Relaxed crystal structures

Ta3O2 (Aem2), relaxed in r2SCAN+rVV10:
{"group": "Aem2", "cell": {"a": 6.837, "b": 15.479, "c": 5.328}, "sites": [["Ta", "4c", 0.0097, 0.25, 0], ["Ta", "4c", 0.3528, 0.25, 0.2758], ["Ta", "8d", 0.1147, 0.0931, 0.2585], ["Ta", "8d", 0.2932, 0.1516, 0.7398], ["O", "8d", 0.1668, 0.0377, 0.889], ["O", "8d", 0.4084, 0.1169, 0.3616]]}

Pd5Pt2 (C2/m), relaxed in r2SCAN+rVV10:
{"group": "C2/m", "cell": {"a": 8.738, "b": 3.895, "c": 6.164, "beta": 98.02}, "sites": [["Pd", "2a", 0, 0, 0], ["Pd", "4i", 0.1439, 0, 0.4276], ["Pd", "4i", 0.4294, 0, 0.2864], ["Pt", "4i", 0.2849, 0, 0.858]]}

Pd5Pt2 (C2/m), relaxed in PBEsol:
{"group": "C2/m", "cell": {"a": 8.692, "b": 3.881, "c": 6.141, "beta": 97.99}, "sites": [["Pd", "2a", 0, 0, 0], ["Pd", "4i", 0.1438, 0, 0.4269], ["Pd", "4i", 0.429, 0, 0.2871], ["Pt", "4i", 0.2852, 0, 0.8584]]}

AgZn5 (P-62m), relaxed in r2SCAN+rVV10:
{"group": "P-62m", "cell": {"a": 4.787, "c": 4.319}, "sites": [["Ag", "1a", 0, 0, 0], ["Zn", "2c", "1/3", "2/3", 0], ["Zn", "3g", 0.346, 0, 0.5]]}

AgZn5 (P-62m), relaxed in PBEsol:
{"group": "P-62m", "cell": {"a": 4.796, "c": 4.3}, "sites": [["Ag", "1a", 0, 0, 0], ["Zn", "2c", "1/3", "2/3", 0], ["Zn", "3g", 0.3457, 0, 0.5]]}

La3Ag11 (Immm), relaxed in r2SCAN+rVV10:
{"group": "Immm", "cell": {"a": 4.644, "b": 9.623, "c": 13.6}, "sites": [["La", "2a", 0, 0, 0], ["La", "4i", 0, 0, 0.3027], ["Ag", "2d", 0.5, 0, 0.5], ["Ag", "4h", 0, 0.1968, 0.5], ["Ag", "8l", 0, 0.2802, 0.1256], ["Ag", "8l", 0, 0.358, 0.3281]]}

Ru5Ir (P-62m), relaxed in r2SCAN+rVV10:
{"group": "P-62m", "cell": {"a": 4.68, "c": 4.268}, "sites": [["Ru", "2c", "1/3", "2/3", 0], ["Ru", "3g", 0.3352, 0, 0.5], ["Ir", "1a", 0, 0, 0]]}

Ta7Mo (Cmmm), relaxed in r2SCAN+rVV10:
{"group": "Cmmm", "cell": {"a": 6.564, "b": 13.105, "c": 3.264}, "sites": [["Ta", "2a", 0, 0, 0], ["Ta", "4i", 0, 0.2456, 0], ["Ta", "8q", 0.2421, 0.3779, 0.5], ["Mo", "2b", 0.5, 0, 0]]}

Ta7Mo (P4/mmm), relaxed in r2SCAN+rVV10:
{"group": "P4/mmm", "cell": {"a": 3.26, "c": 13.195}, "sites": [["Mo", "1a", 0, 0, 0], ["Ta", "2h", 0.5, 0.5, 0.1183], ["Ta", "2g", 0, 0, 0.2476], ["Ta", "2h", 0.5, 0.5, 0.3733], ["Ta", "1b", 0, 0, 0.5]]}
